Hexagonal Ba2Ge3Si from first principles

Ba2Ge3Si was derived from Ba2Ga3Si (P-6m2; itself a constructed crystal) by replacing Ga by Ge.

r2SCAN: meta-GGA DFT, gave the structure
HSE06: hybrid DFT, relaxed for itself

Computing times, on virtual CPUs of a shared AMD EPYC server
Method | k-points | One run
r2SCAN | 11×11×4 | 88 s on 1 CPU
r2SCAN+SOC | 11×11×4 | 2.4 min on 1 CPU
HSE06 | 9×9×3 | 53 s on 4 CPUs
HISS+SOC | 9×9×3 | 2.2 min on 16 CPUs
One run is the wall time to compute the 6-atom cell from scratch, at fixed geometry with those k-points, plus any analysis of its bands, orbitals and charges, which differs between methods.

The plasma energy is the unscreened one, from the bands' slopes on the Fermi surface, which was sampled on a fine grid of its own, and not on the k-mesh. It is not the plasmon's energy, which is shifted by transitions between bands. Among metals that have been measured, Drude fits to optical data mostly come within 10% of such values for simple and noble metals. They are up to about 40% lower for transition metals and their compounds, and lower still for strongly correlated ones. The mean over directions is a root mean square, and can be far from the value in any one direction: here the values in the basal plane and along c differ by a factor of up to 1.7. The product ρλ of resistivity and mean free path follows from the Fermi surface alone, which was sampled on a fine grid of its own, and not on the k-mesh. It assumes one mean free path λ for all electrons, and gives neither ρ nor λ by itself. The smaller it is, the less resistivity a thin film's or wire's surfaces add. As a guide to real films it is rough: among metals that have been measured, fits to resistivity against thickness match it for some, and are larger for most, at times tenfold. The mean over directions is a harmonic one, and can be far from the value in any one direction: here the values in the basal plane and along c differ by a factor of up to 2.3. HSE06 tends to make a metal's bands too wide and its moments too large, so a GGA is often nearer to measurement.

The crystal is hexagonal (P-6m2). Its primitive cell in extended XYZ format, in Å:
6
Lattice="4.4114 0 0 -2.2057 3.8204 0 0 0 9.8492" pbc="T T T"
Si 2.206 1.273 4.925
Ge 0 2.547 0
Ge 0 2.547 4.925
Ge 2.206 1.273 0
Ba 0 0 2.479
Ba 0 0 7.37

Formation energy (eV/atom): r2SCAN gives −0.484, HSE06 gives −0.409
Volume per atom (Å³): r2SCAN gives 27.66, HSE06 gives 27.45
Drude plasma energy (mean over directions), in eV: r2SCAN gives 4.17
Resistivity times mean free path, ρλ (mean over directions), in 10⁻¹⁶ Ω m²: r2SCAN gives 18.6

It has no band gap in r2SCAN. It has none in HSE06 or HISS+SOC either.

At 0 K, PBEsol in a DFT program finds an imaginary vibration in a supercell of 192 atoms, which may only come from too few k-points.